Relaxed structures: I4/mmm SrGa4(112) on R-3m NaScO2(10-14)

1 cell of SrGa4(112) on 2 of NaScO2(10-14), with [11-1] along [1-210]; the film is strained by +3.9% and +2.3% in the plane and −1.7% along its normal. The learned potential PET-MAD placed the film on the substrate, for up to three pairs of terminations. DFT then relaxed up to 6 Å on each side of the interface, with the rest of the substrate held and the rest of the film rigid, and the same atoms of each slab alone.

The interface (20 Ga, 16 Na, 32 O, 16 Sc and 5 Sr atoms), relaxed in r2SCAN+rVV10:
89
Lattice="6.31 0 0 0 6.4756 0 0 0 43.2" pbc="T T F"
Na 1.578 2.211 6.712
Na 4.733 2.211 6.712
O 3.153 4.053 6.748
O 6.308 4.053 6.748
Sc 1.576 5.35 6.942
Sc 4.731 5.35 6.942
O 0.001 0.351 6.97
O 3.156 0.351 6.97
O 1.577 5.541 8.967
O 4.732 5.541 8.967
Sc 3.154 0.523 9.061
Sc 6.309 0.523 9.061
Na 3.154 3.714 9.099
Na 6.309 3.714 9.099
O 1.578 1.916 9.219
O 4.733 1.916 9.219
O 0 0.598 11.204
O 3.155 0.598 11.204
Sc 1.577 2.028 11.332
Sc 4.732 2.028 11.332
Na 1.577 5.265 11.332
Na 4.732 5.265 11.332
O 0 3.458 11.461
O 3.155 3.458 11.461
O 1.577 2.135 13.463
O 4.732 2.135 13.463
Na 0 0.327 13.591
Na 3.155 0.327 13.591
Sc 0 3.565 13.591
Sc 3.155 3.565 13.591
O 1.577 4.995 13.72
O 4.732 4.995 13.72
O 0 3.672 15.722
O 3.155 3.672 15.722
Na 1.577 1.864 15.85
Na 4.732 1.864 15.85
Sc 1.577 5.102 15.85
Sc 4.732 5.102 15.85
O 0 0.056 15.979
O 3.155 0.056 15.979
O 1.577 5.209 17.98
O 4.732 5.209 17.98
Sc 3.159 0.165 18.105
Sc 6.305 0.162 18.107
Na 3.169 3.389 18.109
Na 6.297 3.392 18.108
O 1.577 1.582 18.224
O 4.734 1.575 18.256
O 3.157 0.267 20.232
O 6.308 0.262 20.228
Sc 1.576 1.682 20.347
Na 1.586 4.93 20.298
Sc 4.737 1.661 20.411
Na 4.713 4.937 20.37
O 3.189 3.092 20.5
O 6.273 3.126 20.493
O 1.542 1.825 22.39
Sc 0.056 3.298 22.547
O 1.581 4.596 22.525
O 4.781 1.815 22.594
Sc 3.089 3.236 22.586
Na 0.109 6.422 22.697
Na 3.083 6.472 22.663
O 4.674 4.634 22.892
Ga 4.271 4.761 24.897
Sr 5.312 1.51 25.524
Ga 2.267 2.94 25.511
Ga 2.255 0.021 25.561
Ga 0.355 4.71 25.899
Ga 2.808 1.512 27.65
Ga 0.779 3.15 28.115
Ga 0.783 6.327 28.107
Sr 3.979 4.742 28.192
Ga 5.073 1.504 28.793
Ga 1.239 4.748 30.182
Sr 2.336 1.514 30.825
Ga 5.486 3.162 30.826
Ga 5.497 6.34 30.822
Ga 3.434 4.754 31.466
Ga 5.844 1.51 32.874
Sr 0.692 4.749 33.389
Ga 3.835 3.18 33.554
Ga 3.834 6.322 33.555
Ga 1.834 1.51 34.002
Ga 4.367 4.751 35.799
Ga 2.413 0.076 36.163
Sr 5.565 1.511 36.186
Ga 2.413 2.948 36.161
Ga 0.614 4.749 36.58

The strained slab of I4/mmm SrGa4(112) alone (20 Ga and 5 Sr atoms), relaxed in r2SCAN+rVV10:
25
Lattice="6.31 0 0 0 6.4756 0 0 0 25.6" pbc="T T F"
Ga 4.069 4.77 7.018
Sr 5.384 1.534 7.443
Ga 2.231 0.059 7.468
Ga 2.23 3.007 7.469
Ga 0.251 4.772 7.797
Ga 2.818 1.531 9.6
Ga 0.787 3.174 10.057
Ga 0.786 6.364 10.059
Sr 3.964 4.769 10.249
Ga 5.091 1.533 10.742
Ga 1.224 4.766 12.162
Sr 2.321 1.531 12.804
Ga 5.471 3.179 12.806
Ga 5.482 6.357 12.802
Ga 3.419 4.771 13.446
Ga 5.829 1.527 14.854
Sr 0.677 4.766 15.369
Ga 3.82 3.197 15.534
Ga 3.819 6.339 15.535
Ga 1.819 1.527 15.982
Ga 4.352 4.768 17.778
Ga 2.397 0.093 18.142
Ga 2.398 2.965 18.141
Sr 5.55 1.528 18.166
Ga 0.599 4.766 18.559
